Relaxed structures from a DFT study of these cases:
- a 2-atom Mo cluster on α-cristobalite SiO2(101) with 4.9 Si-H per nm²
- a single Mo adatom on α-cristobalite SiO2(101) with 4.9 Si-H per nm²
- a 3-atom Mo cluster on α-cristobalite SiO2(101) with 4.9 Si-H per nm²
- a 4-atom Mo cluster on α-cristobalite SiO2(101) with 4.9 Si-H per nm²
- a 5-atom Mo cluster on α-cristobalite SiO2(101) with 4.9 Si-H per nm²
- a 6-atom Mo cluster on α-cristobalite SiO2(101) with 4.9 Si-H per nm²

They can include metastable forms and reference structures, such as a clean host or a free molecule. Learned potentials proposed many of the starting structures, and made any amorphous part.

A slab (H16Mo4O56Si32), relaxed in r2SCAN+rVV10 with the first 40 atoms held:
108
Lattice="12.8567 0 0 -2.0524 12.6918 0 0 0 26.7" pbc="T T F"
H 7.08 2.814 2
H 3.353 5.987 2
H -0.375 9.16 2
H 8.755 12.333 2
H 1.73 0.184 2.474
H 10.859 3.357 2.474
H 7.132 6.53 2.474
H 3.405 9.703 2.474
O 5.86 1.102 3.332
O 2.133 4.275 3.332
O 11.262 7.448 3.332
O 7.535 10.621 3.332
Si 6.589 2.542 3.355
Si 2.862 5.715 3.355
Si -0.866 8.888 3.355
Si 8.264 12.061 3.355
Si 2.254 0.294 3.843
O 9.267 0.518 3.774
Si 11.383 3.467 3.843
O 5.539 3.691 3.774
Si 7.656 6.64 3.843
O 1.812 6.864 3.774
Si 3.929 9.813 3.843
O 10.941 10.037 3.774
O 0 2.816 3.898
O 9.129 5.989 3.898
O 5.402 9.162 3.898
O 1.675 12.335 3.898
Si 5.232 0.017 4.345
O 2.383 1.84 4.29
Si 1.505 3.19 4.345
O 11.512 5.013 4.29
Si 10.634 6.363 4.345
O 7.785 8.186 4.29
Si 6.907 9.536 4.345
O 4.058 11.359 4.29
O 7.806 2.578 4.414
O 4.078 5.75 4.414
O 0.351 8.923 4.414
O 9.48 12.096 4.414
Si 9.104 1.72 4.847
Si 5.375 4.893 4.844
Si 1.647 8.064 4.845
Si 10.779 11.239 4.846
O 10.409 2.672 4.866
O 6.68 5.846 4.867
O 2.953 9.018 4.867
O -0.772 12.192 4.866
O 5.256 0.644 5.838
O 1.567 3.823 5.821
O 10.665 6.987 5.835
O 6.939 10.162 5.836
O 8.904 1.129 6.335
O 5.161 4.307 6.333
O 1.44 7.471 6.334
O 10.575 10.666 6.34
Si 4.697 0.385 7.327
Si 0.971 3.609 7.3
Si 10.15 6.754 7.348
O 5.596 8.475 7.32
Si 6.366 9.898 7.319
O 1.892 11.646 7.348
O 0.226 2.172 7.35
O 9.386 5.327 7.404
O -0.049 4.806 7.611
O 3.659 1.553 7.742
O 9.103 7.929 7.728
O 5.327 11.069 7.721
Si 9.505 1.3 7.827
Si 5.79 4.47 7.812
Si 2.031 7.629 7.822
Si -1.687 10.845 7.832
O 10.98 0.648 7.918
O 7.259 3.816 7.868
O 3.503 6.965 7.941
O -0.226 10.164 7.932
O 5.922 6.025 8.243
O -1.52 12.403 8.243
O 9.638 2.847 8.259
Si 5.022 7.364 8.348
O 2.173 9.182 8.254
O 5.904 0.421 8.404
Si 12.486 1.053 8.353
O 2.202 3.646 8.361
Si 8.755 4.2 8.376
O 11.366 6.827 8.404
O 7.557 9.918 8.411
Si 1.288 10.536 8.362
O 8.521 0.521 8.843
Si 3.489 2.77 8.802
O 4.809 3.704 8.847
Si 8.898 9.102 8.828
Si 5.165 12.255 8.818
Si -0.336 5.775 8.918
O 1.07 6.842 8.871
O 10.162 10.114 8.858
H 12.53 1.567 9.739
H 11.322 4.686 9.699
H 5.073 7.877 9.728
H 1.348 11.039 9.744
H 8.706 4.67 9.767
H 3.269 2.248 10.167
H 8.725 8.551 10.177
H 4.979 11.705 10.166
Mo 1.521 5.82 10.822
Mo -0.29 4.598 11.057
Mo 2.03 3.808 12.325
Mo 1.11 5.361 13.278

A slab (H16Mo4O56Si32), relaxed in r2SCAN+rVV10 with the first 40 atoms held:
108
Lattice="12.8567 0 0 -2.0524 12.6918 0 0 0 26.7" pbc="T T F"
H 7.08 2.814 2
H 3.353 5.987 2
H -0.375 9.16 2
H 8.755 12.333 2
H 1.73 0.184 2.474
H 10.859 3.357 2.474
H 7.132 6.53 2.474
H 3.405 9.703 2.474
O 5.86 1.102 3.332
O 2.133 4.275 3.332
O 11.262 7.448 3.332
O 7.535 10.621 3.332
Si 6.589 2.542 3.355
Si 2.862 5.715 3.355
Si -0.866 8.888 3.355
Si 8.264 12.061 3.355
Si 2.254 0.294 3.843
O 9.267 0.518 3.774
Si 11.383 3.467 3.843
O 5.539 3.691 3.774
Si 7.656 6.64 3.843
O 1.812 6.864 3.774
Si 3.929 9.813 3.843
O 10.941 10.037 3.774
O 0 2.816 3.898
O 9.129 5.989 3.898
O 5.402 9.162 3.898
O 1.675 12.335 3.898
Si 5.232 0.017 4.345
O 2.383 1.84 4.29
Si 1.505 3.19 4.345
O 11.512 5.013 4.29
Si 10.634 6.363 4.345
O 7.785 8.186 4.29
Si 6.907 9.536 4.345
O 4.058 11.359 4.29
O 7.806 2.578 4.414
O 4.078 5.75 4.414
O 0.351 8.923 4.414
O 9.48 12.096 4.414
Si 9.103 1.72 4.843
Si 5.376 4.893 4.845
Si 1.647 8.071 4.839
O 10.408 2.673 4.866
O 6.68 5.847 4.867
O 2.96 9.01 4.867
Si 10.782 11.234 4.851
O -0.778 12.198 4.863
O 5.284 0.637 5.837
O 1.539 3.816 5.838
O 10.665 6.986 5.837
O 6.933 10.162 5.839
O 8.885 1.132 6.329
O 5.168 4.31 6.334
O 1.407 7.489 6.324
O 10.616 10.608 6.327
Si 4.688 0.33 7.306
O 0.176 2.115 7.289
Si 0.955 3.528 7.314
O 9.331 5.29 7.318
Si 10.094 6.716 7.319
O 5.622 8.45 7.319
Si 6.373 9.885 7.324
O 1.924 11.578 7.284
O 3.652 1.513 7.69
O -0.072 4.702 7.731
O 9.056 7.881 7.73
O 5.322 11.038 7.75
Si 9.485 1.291 7.819
Si 5.755 4.448 7.832
Si 2.017 7.625 7.804
Si -1.641 10.787 7.825
O 10.942 0.613 7.909
O 7.226 3.795 7.925
O 3.489 6.95 7.857
O -0.171 10.147 7.972
O 9.636 2.843 8.248
O -1.562 12.357 8.193
Si 12.46 1.001 8.319
Si 8.74 4.188 8.348
O 5.886 6.001 8.281
Si 4.99 7.344 8.315
O 2.198 9.164 8.298
O 5.878 0.396 8.417
O 2.146 3.521 8.411
O 11.292 6.734 8.406
O 7.571 9.913 8.408
Si 1.3 10.661 8.515
O 8.486 0.532 8.835
Si 3.476 2.679 8.801
O 4.758 3.669 8.831
Si -0.249 5.886 8.827
O 1.054 6.848 8.84
Si 8.9 9.075 8.822
O 10.195 10.037 8.832
Si 5.148 12.245 8.822
H 0.64 12.047 9.429
H 12.524 1.519 9.695
H 8.792 4.708 9.723
H 4.96 7.905 9.69
H 3.324 2.113 10.151
H -0.427 5.343 10.178
H 8.717 8.532 10.173
H 5.029 11.706 10.202
Mo 2.817 9.613 10.452
Mo 1.779 11.512 10.761
Mo 4.055 10.986 12.26
Mo 2.382 9.999 12.91

A slab (H16Mo4O56Si32), relaxed in r2SCAN+rVV10 with the first 40 atoms held:
108
Lattice="12.8567 0 0 -2.0524 12.6918 0 0 0 26.7" pbc="T T F"
H 7.08 2.814 2
H 3.353 5.987 2
H -0.375 9.16 2
H 8.755 12.333 2
H 1.73 0.184 2.474
H 10.859 3.357 2.474
H 7.132 6.53 2.474
H 3.405 9.703 2.474
O 5.86 1.102 3.332
O 2.133 4.275 3.332
O 11.262 7.448 3.332
O 7.535 10.621 3.332
Si 6.589 2.542 3.355
Si 2.862 5.715 3.355
Si -0.866 8.888 3.355
Si 8.264 12.061 3.355
Si 2.254 0.294 3.843
O 9.267 0.518 3.774
Si 11.383 3.467 3.843
O 5.539 3.691 3.774
Si 7.656 6.64 3.843
O 1.812 6.864 3.774
Si 3.929 9.813 3.843
O 10.941 10.037 3.774
O 0 2.816 3.898
O 9.129 5.989 3.898
O 5.402 9.162 3.898
O 1.675 12.335 3.898
Si 5.232 0.017 4.345
O 2.383 1.84 4.29
Si 1.505 3.19 4.345
O 11.512 5.013 4.29
Si 10.634 6.363 4.345
O 7.785 8.186 4.29
Si 6.907 9.536 4.345
O 4.058 11.359 4.29
O 7.806 2.578 4.414
O 4.078 5.75 4.414
O 0.351 8.923 4.414
O 9.48 12.096 4.414
Si 9.104 1.722 4.83
Si 5.377 4.893 4.846
Si 1.65 8.067 4.847
Si 10.779 11.237 4.844
O 10.405 2.675 4.867
O 6.68 5.849 4.864
O 2.955 9.021 4.864
O -0.772 12.189 4.86
O 5.272 0.666 5.826
O 10.671 7.003 5.83
O 6.952 10.168 5.835
O 1.503 3.768 5.853
O 8.897 1.104 6.31
O 5.194 4.306 6.336
O 1.468 7.488 6.342
O 10.592 10.612 6.316
Si 4.76 0.452 7.338
Si 10.13 6.794 7.333
Si 6.436 9.956 7.344
Si 0.96 3.579 7.367
O 9.349 5.381 7.385
O 5.689 8.532 7.431
O 1.997 11.701 7.422
O 0.123 2.219 7.526
Si 9.605 1.323 7.735
O -0.011 4.829 7.708
O 9.112 7.988 7.724
O 5.404 11.137 7.738
O 3.723 1.608 7.757
Si 5.814 4.489 7.819
Si 2.096 7.673 7.821
O -0.14 10.168 7.841
Si -1.6 10.867 7.771
O 11.023 0.568 7.872
O 7.28 3.812 7.902
O 3.565 7.004 7.894
O 9.714 2.881 8.114
O -1.42 12.427 8.075
O 5.981 6.049 8.213
O 2.267 9.23 8.224
Si 8.793 4.198 8.333
O 6.028 0.545 8.354
O 2.22 3.656 8.386
O 11.342 6.841 8.401
Si 5.066 7.374 8.376
O 7.667 10.06 8.401
Si 1.344 10.556 8.36
Si 12.558 1.01 8.573
Si 3.516 2.803 8.842
Si -0.197 5.986 8.821
Si 8.976 9.178 8.819
O 10.279 10.134 8.842
Si 5.232 12.336 8.81
O 8.66 0.55 8.855
O 4.824 3.765 8.862
O 1.102 6.953 8.87
H 8.857 4.605 9.745
H 0.892 1.591 9.85
H 5.082 7.819 9.779
H 1.328 11.006 9.76
H 3.355 2.274 10.198
H -0.395 5.427 10.164
H 8.777 8.633 10.168
H 5.044 11.825 10.173
Mo 8.524 12.688 10.278
Mo 12.411 1.087 10.99
Mo 9.337 11.765 12.459
Mo 10.246 0.756 12.672

A slab (H16Mo4O56Si32), relaxed in r2SCAN+rVV10 with the first 40 atoms held:
108
Lattice="12.8567 0 0 -2.0524 12.6918 0 0 0 26.7" pbc="T T F"
H 7.08 2.814 2
H 3.353 5.987 2
H -0.375 9.16 2
H 8.755 12.333 2
H 1.73 0.184 2.474
H 10.859 3.357 2.474
H 7.132 6.53 2.474
H 3.405 9.703 2.474
O 5.86 1.102 3.332
O 2.133 4.275 3.332
O 11.262 7.448 3.332
O 7.535 10.621 3.332
Si 6.589 2.542 3.355
Si 2.862 5.715 3.355
Si -0.866 8.888 3.355
Si 8.264 12.061 3.355
Si 2.254 0.294 3.843
O 9.267 0.518 3.774
Si 11.383 3.467 3.843
O 5.539 3.691 3.774
Si 7.656 6.64 3.843
O 1.812 6.864 3.774
Si 3.929 9.813 3.843
O 10.941 10.037 3.774
O 0 2.816 3.898
O 9.129 5.989 3.898
O 5.402 9.162 3.898
O 1.675 12.335 3.898
Si 5.232 0.017 4.345
O 2.383 1.84 4.29
Si 1.505 3.19 4.345
O 11.512 5.013 4.29
Si 10.634 6.363 4.345
O 7.785 8.186 4.29
Si 6.907 9.536 4.345
O 4.058 11.359 4.29
O 7.806 2.578 4.414
O 4.078 5.75 4.414
O 0.351 8.923 4.414
O 9.48 12.096 4.414
Si 9.098 1.722 4.829
Si 1.65 8.064 4.846
Si 10.781 11.243 4.845
O 10.411 2.662 4.865
Si 5.378 4.891 4.85
O 6.678 5.85 4.86
O 2.952 9.021 4.86
O -0.774 12.197 4.864
O 5.271 0.654 5.83
O 1.513 3.802 5.84
O 10.701 6.961 5.844
O 6.941 10.14 5.851
O 8.831 1.092 6.287
O 5.202 4.295 6.338
O 1.447 7.472 6.325
O 10.591 10.704 6.356
Si 4.693 0.414 7.313
Si 0.967 3.64 7.348
Si 10.084 6.711 7.306
O 5.547 8.494 7.341
Si 6.348 9.892 7.331
O 1.858 11.694 7.32
O 0.144 2.234 7.437
O 9.296 5.317 7.369
O 9.084 7.948 7.629
Si 9.463 1.298 7.745
O 3.672 1.596 7.709
O -0.001 4.866 7.727
O 5.365 11.106 7.732
O 10.921 0.589 7.798
Si 5.813 4.47 7.83
Si 2.01 7.664 7.829
O 7.275 3.807 7.947
Si -1.693 10.879 7.857
O 3.467 6.97 7.952
O -0.23 10.227 7.985
O 9.711 2.864 8.079
O 5.91 6.039 8.222
O 2.199 9.238 8.178
Si 12.372 1.055 8.329
O -1.591 12.439 8.315
O 5.888 0.421 8.404
O 2.193 3.623 8.393
Si 4.984 7.358 8.358
O 7.536 9.875 8.444
Si 1.312 10.574 8.353
Si 8.769 4.236 8.515
O 11.245 6.784 8.464
O 8.496 0.601 8.832
Si 3.501 2.772 8.819
Si 8.901 9.078 8.767
O 10.15 10.099 8.847
Si 5.166 12.292 8.823
O 4.806 3.724 8.854
O 0.97 7.015 8.855
Si -0.209 5.889 9.022
H 12.2 1.587 9.735
H 5.058 7.862 9.739
H 1.419 11.068 9.735
Mo 10.949 3.557 10.038
H 8.838 8.418 10.104
H 3.308 2.204 10.158
H 5.008 11.751 10.177
Mo 10.402 6.403 10.492
H 1.009 5.271 10.916
Mo 9.161 4.58 10.975
Mo -0.686 5.055 11.237
H 9.664 6.267 12.136

A slab (H16Mo4O56Si32), relaxed in r2SCAN+rVV10 with the first 40 atoms held:
108
Lattice="12.8567 0 0 -2.0524 12.6918 0 0 0 26.7" pbc="T T F"
H 7.08 2.814 2
H 3.353 5.987 2
H -0.375 9.16 2
H 8.755 12.333 2
H 1.73 0.184 2.474
H 10.859 3.357 2.474
H 7.132 6.53 2.474
H 3.405 9.703 2.474
O 5.86 1.102 3.332
O 2.133 4.275 3.332
O 11.262 7.448 3.332
O 7.535 10.621 3.332
Si 6.589 2.542 3.355
Si 2.862 5.715 3.355
Si -0.866 8.888 3.355
Si 8.264 12.061 3.355
Si 2.254 0.294 3.843
O 9.267 0.518 3.774
Si 11.383 3.467 3.843
O 5.539 3.691 3.774
Si 7.656 6.64 3.843
O 1.812 6.864 3.774
Si 3.929 9.813 3.843
O 10.941 10.037 3.774
O 0 2.816 3.898
O 9.129 5.989 3.898
O 5.402 9.162 3.898
O 1.675 12.335 3.898
Si 5.232 0.017 4.345
O 2.383 1.84 4.29
Si 1.505 3.19 4.345
O 11.512 5.013 4.29
Si 10.634 6.363 4.345
O 7.785 8.186 4.29
Si 6.907 9.536 4.345
O 4.058 11.359 4.29
O 7.806 2.578 4.414
O 4.078 5.75 4.414
O 0.351 8.923 4.414
O 9.48 12.096 4.414
Si 9.103 1.718 4.845
Si 5.374 4.891 4.843
Si 1.647 8.065 4.844
Si 10.778 11.239 4.845
O 10.408 2.672 4.865
O 6.68 5.843 4.866
O 2.953 9.018 4.865
O -0.774 12.193 4.865
O 5.271 0.634 5.839
O 1.536 3.815 5.837
O 10.677 7.008 5.828
O 6.954 10.177 5.83
O 8.898 1.118 6.327
O 5.166 4.285 6.329
O 1.429 7.47 6.325
O 10.58 10.646 6.332
Si 4.735 0.388 7.339
Si 1 3.55 7.334
O 9.397 5.253 7.261
Si 10.121 6.695 7.309
O 5.596 8.476 7.252
Si 6.37 9.891 7.306
O 0.286 2.103 7.369
O 1.89 11.673 7.379
O 3.74 1.599 7.738
O 9.051 7.828 7.744
O 5.347 11.058 7.738
Si 9.529 1.265 7.808
Si 5.824 4.494 7.788
O -0.048 4.7 7.755
Si 2.048 7.629 7.81
Si -1.669 10.787 7.823
O 11.004 0.61 7.855
O 7.278 3.812 7.853
O 3.51 6.945 7.863
O -0.199 10.126 7.901
O 9.677 2.818 8.227
O 5.944 6.056 8.167
O 2.214 9.187 8.216
Si 8.795 4.17 8.313
Si 5.01 7.38 8.296
O -1.523 12.332 8.272
O 5.947 0.417 8.404
Si 12.496 0.992 8.357
O 2.229 3.62 8.389
O 11.312 6.735 8.398
O 7.567 9.873 8.398
Si 1.306 10.521 8.361
O 8.565 0.492 8.84
Si 3.53 2.771 8.832
Si -0.226 5.899 8.841
O 1.063 6.878 8.84
Si 8.891 9.042 8.803
O 10.19 10 8.822
Si 5.197 12.244 8.841
O 4.834 3.773 8.881
H 12.493 1.494 9.739
H 8.853 4.733 9.684
H 5.041 7.927 9.665
H 1.337 10.992 9.753
H 3.365 2.244 10.19
H -0.409 5.368 10.194
H 8.729 8.511 10.186
H 5.007 11.7 10.187
Mo 5.449 4.704 11.114
Mo 7.954 6.719 11.364
Mo 7.363 4.23 11.842
Mo 5.993 7.032 12.059

A slab (H16Mo4O56Si32), relaxed in r2SCAN+rVV10 with the first 40 atoms held:
108
Lattice="12.8567 0 0 -2.0524 12.6918 0 0 0 26.7" pbc="T T F"
H 7.08 2.814 2
H 3.353 5.987 2
H -0.375 9.16 2
H 8.755 12.333 2
H 1.73 0.184 2.474
H 10.859 3.357 2.474
H 7.132 6.53 2.474
H 3.405 9.703 2.474
O 5.86 1.102 3.332
O 2.133 4.275 3.332
O 11.262 7.448 3.332
O 7.535 10.621 3.332
Si 6.589 2.542 3.355
Si 2.862 5.715 3.355
Si -0.866 8.888 3.355
Si 8.264 12.061 3.355
Si 2.254 0.294 3.843
O 9.267 0.518 3.774
Si 11.383 3.467 3.843
O 5.539 3.691 3.774
Si 7.656 6.64 3.843
O 1.812 6.864 3.774
Si 3.929 9.813 3.843
O 10.941 10.037 3.774
O 0 2.816 3.898
O 9.129 5.989 3.898
O 5.402 9.162 3.898
O 1.675 12.335 3.898
Si 5.232 0.017 4.345
O 2.383 1.84 4.29
Si 1.505 3.19 4.345
O 11.512 5.013 4.29
Si 10.634 6.363 4.345
O 7.785 8.186 4.29
Si 6.907 9.536 4.345
O 4.058 11.359 4.29
O 7.806 2.578 4.414
O 4.078 5.75 4.414
O 0.351 8.923 4.414
O 9.48 12.096 4.414
Si 9.104 1.719 4.845
Si 5.377 4.893 4.848
Si 1.649 8.065 4.844
Si 10.776 11.236 4.845
O 10.409 2.671 4.868
O 6.68 5.847 4.865
O 2.952 9.022 4.866
O -0.774 12.191 4.866
O 5.285 0.641 5.84
O 1.551 3.817 5.834
O 10.644 7.001 5.833
O 6.916 10.2 5.804
O 8.914 1.131 6.343
O 5.191 4.3 6.338
O 1.453 7.469 6.329
O 10.571 10.637 6.328
Si 4.78 0.333 7.338
O 0.381 2.039 7.347
Si 1.062 3.504 7.338
Si 6.523 9.877 7.327
O 9.502 5.258 7.389
Si 10.19 6.727 7.364
O 5.847 8.417 7.411
O 2.047 11.566 7.352
O 3.641 6.981 7.743
O 11.069 0.619 7.821
Si 9.599 1.268 7.799
O 3.722 1.448 7.811
O 7.334 3.785 7.82
Si 5.851 4.425 7.81
O -0.013 4.608 7.807
Si 2.144 7.58 7.786
O -0.122 10.114 7.764
Si -1.613 10.74 7.788
O 5.407 10.97 7.79
O 9.148 7.829 7.883
O 7.844 10.057 8.22
Si 12.568 0.953 8.343
O 9.7 2.797 8.29
O 5.977 5.957 8.297
O 11.486 6.772 8.332
O 2.249 9.119 8.277
Si 1.356 10.464 8.319
O -1.472 12.28 8.279
O 6.027 0.39 8.387
O 2.307 3.571 8.366
Si 8.819 4.161 8.355
Si 5.11 7.324 8.351
O 8.669 0.423 8.848
Si 3.58 2.693 8.847
O 4.917 3.6 8.838
Si -0.129 5.867 8.829
O 1.237 6.739 8.822
Si 5.265 12.214 8.797
O 10.354 9.927 8.863
Si 8.885 9.006 9.011
H 12.557 1.462 9.722
H 8.782 4.644 9.743
H 4.983 7.806 9.731
H 1.304 10.976 9.699
H 7.534 8.289 9.797
H 3.363 2.206 10.212
H -0.359 5.398 10.2
H 5.143 11.728 10.216
Mo 7.27 11.231 10.752
Mo 9.802 10.368 11.073
Mo 8.305 8.836 11.375
Mo 8.017 11.226 12.707

A slab (H16Mo4O56Si32), relaxed in r2SCAN+rVV10 with the first 40 atoms held:
108
Lattice="12.8567 0 0 -2.0524 12.6918 0 0 0 26.7" pbc="T T F"
H 7.08 2.814 2
H 3.353 5.987 2
H -0.375 9.16 2
H 8.755 12.333 2
H 1.73 0.184 2.474
H 10.859 3.357 2.474
H 7.132 6.53 2.474
H 3.405 9.703 2.474
O 5.86 1.102 3.332
O 2.133 4.275 3.332
O 11.262 7.448 3.332
O 7.535 10.621 3.332
Si 6.589 2.542 3.355
Si 2.862 5.715 3.355
Si -0.866 8.888 3.355
Si 8.264 12.061 3.355
Si 2.254 0.294 3.843
O 9.267 0.518 3.774
Si 11.383 3.467 3.843
O 5.539 3.691 3.774
Si 7.656 6.64 3.843
O 1.812 6.864 3.774
Si 3.929 9.813 3.843
O 10.941 10.037 3.774
O 0 2.816 3.898
O 9.129 5.989 3.898
O 5.402 9.162 3.898
O 1.675 12.335 3.898
Si 5.232 0.017 4.345
O 2.383 1.84 4.29
Si 1.505 3.19 4.345
O 11.512 5.013 4.29
Si 10.634 6.363 4.345
O 7.785 8.186 4.29
Si 6.907 9.536 4.345
O 4.058 11.359 4.29
O 7.806 2.578 4.414
O 4.078 5.75 4.414
O 0.351 8.923 4.414
O 9.48 12.096 4.414
Si 9.098 1.721 4.831
Si 1.65 8.063 4.847
Si 10.781 11.243 4.847
O 10.411 2.662 4.867
Si 5.378 4.89 4.851
O 6.678 5.851 4.862
O 2.952 9.021 4.862
O -0.773 12.197 4.867
O 5.27 0.655 5.83
O 1.514 3.804 5.84
O 10.702 6.964 5.843
O 6.943 10.142 5.851
O 8.83 1.087 6.287
O 5.201 4.293 6.338
O 1.445 7.47 6.326
O 10.59 10.703 6.358
Si 4.692 0.413 7.315
Si 0.966 3.638 7.347
Si 10.085 6.71 7.305
O 5.549 8.491 7.337
Si 6.349 9.891 7.331
O 1.86 11.691 7.32
O 0.149 2.228 7.433
O 9.298 5.314 7.364
O 9.083 7.944 7.632
Si 9.463 1.296 7.746
O 3.67 1.593 7.713
O -0.009 4.859 7.73
O 5.364 11.104 7.734
O 10.922 0.588 7.801
Si 5.813 4.468 7.832
Si 2.01 7.66 7.83
O 7.275 3.805 7.949
O 3.469 6.968 7.948
Si -1.692 10.877 7.859
O -0.229 10.224 7.987
O 9.71 2.862 8.076
O 5.913 6.037 8.223
O 2.198 9.233 8.181
Si 12.374 1.054 8.329
O -1.59 12.436 8.32
O 5.888 0.421 8.405
O 2.192 3.624 8.394
Si 4.986 7.357 8.356
O 7.535 9.874 8.446
Si 1.313 10.57 8.354
Si 8.772 4.232 8.511
O 11.245 6.784 8.464
O 8.497 0.599 8.834
Si 3.5 2.772 8.821
Si 8.901 9.076 8.769
O 10.151 10.095 8.849
Si 5.165 12.29 8.824
O 4.805 3.724 8.856
O 0.975 7.006 8.857
Si -0.211 5.887 9.024
H 12.205 1.59 9.733
H 5.058 7.862 9.736
H 1.42 11.065 9.735
Mo 10.963 3.562 10.039
H 8.837 8.415 10.106
H 3.305 2.207 10.161
H 5.006 11.75 10.177
Mo 10.401 6.408 10.492
Mo 9.167 4.584 10.972
H 1.021 5.265 10.968
Mo -0.684 5.059 11.248
H 9.676 6.272 12.143

A slab (H16Mo4O56Si32), relaxed in PBEsol with the first 40 atoms held:
108
Lattice="12.8567 0 0 -2.0524 12.6918 0 0 0 26.7" pbc="T T F"
H 7.08 2.814 2
H 3.353 5.987 2
H -0.375 9.16 2
H 8.755 12.333 2
H 1.73 0.184 2.474
H 10.859 3.357 2.474
H 7.132 6.53 2.474
H 3.405 9.703 2.474
O 5.86 1.102 3.332
O 2.133 4.275 3.332
O 11.262 7.448 3.332
O 7.535 10.621 3.332
Si 6.589 2.542 3.355
Si 2.862 5.715 3.355
Si -0.866 8.888 3.355
Si 8.264 12.061 3.355
Si 2.254 0.294 3.843
O 9.267 0.518 3.774
Si 11.383 3.467 3.843
O 5.539 3.691 3.774
Si 7.656 6.64 3.843
O 1.812 6.864 3.774
Si 3.929 9.813 3.843
O 10.941 10.037 3.774
O 0 2.816 3.898
O 9.129 5.989 3.898
O 5.402 9.162 3.898
O 1.675 12.335 3.898
Si 5.232 0.017 4.345
O 2.383 1.84 4.29
Si 1.505 3.19 4.345
O 11.512 5.013 4.29
Si 10.634 6.363 4.345
O 7.785 8.186 4.29
Si 6.907 9.536 4.345
O 4.058 11.359 4.29
O 7.806 2.578 4.414
O 4.078 5.75 4.414
O 0.351 8.923 4.414
O 9.48 12.096 4.414
Si 5.374 4.897 4.82
Si 9.109 1.723 4.869
O 10.421 2.672 4.878
O 6.685 5.84 4.892
Si 1.659 8.065 4.868
O 2.958 9.032 4.878
Si 10.777 11.234 4.87
O -0.769 12.191 4.88
O 5.273 0.642 5.85
O 1.547 3.812 5.848
O 10.674 6.956 5.848
O 6.925 10.17 5.834
O 5.07 4.242 6.28
O 8.911 1.207 6.393
O 1.563 7.482 6.383
O 10.563 10.667 6.374
Si 4.728 0.415 7.356
Si 1.041 3.605 7.372
Si 10.106 6.777 7.359
Si 6.423 9.94 7.354
O 1.829 11.732 7.399
O 0.342 2.152 7.489
O 9.339 5.356 7.483
O 5.741 8.471 7.457
O 9.129 8.04 7.642
O 7.299 3.76 7.686
Si 5.839 4.408 7.666
O 5.335 11.088 7.729
O 3.766 1.665 7.761
O -0.002 4.774 7.771
Si 9.503 1.4 7.901
Si 2.138 7.702 7.897
O -0.223 10.146 7.946
Si -1.711 10.798 7.889
O 10.989 0.751 7.96
O 5.97 5.981 8.139
O 3.624 7.085 8.12
O 2.227 9.276 8.285
O -1.557 12.357 8.332
O 9.614 2.93 8.428
O 2.299 3.725 8.412
O 11.357 6.848 8.404
O 7.656 10.109 8.387
Si 1.268 10.583 8.407
O 5.924 0.427 8.451
Si 12.503 1.045 8.459
Si 8.656 4.283 8.545
Si 5.162 7.447 8.59
Si -0.2 5.985 8.849
O 8.535 0.557 8.901
Si 3.569 2.829 8.868
O 4.924 3.799 8.913
O 1.119 6.937 8.903
Si 8.845 9.093 8.896
Si 5.2 12.26 8.852
O 10.206 10.02 8.951
H 8.966 6.29 9.849
H 4.85 8.685 9.781
H 1.297 11.079 9.805
H 12.54 1.514 9.866
H 3.391 2.317 10.243
H -0.407 5.443 10.213
Mo 6.106 5.483 10.239
H 5.017 11.691 10.208
Mo 7.842 7.632 10.677
H 8.654 9.265 10.671
Mo 8.159 5.115 10.88
Mo 5.669 7.766 11.046
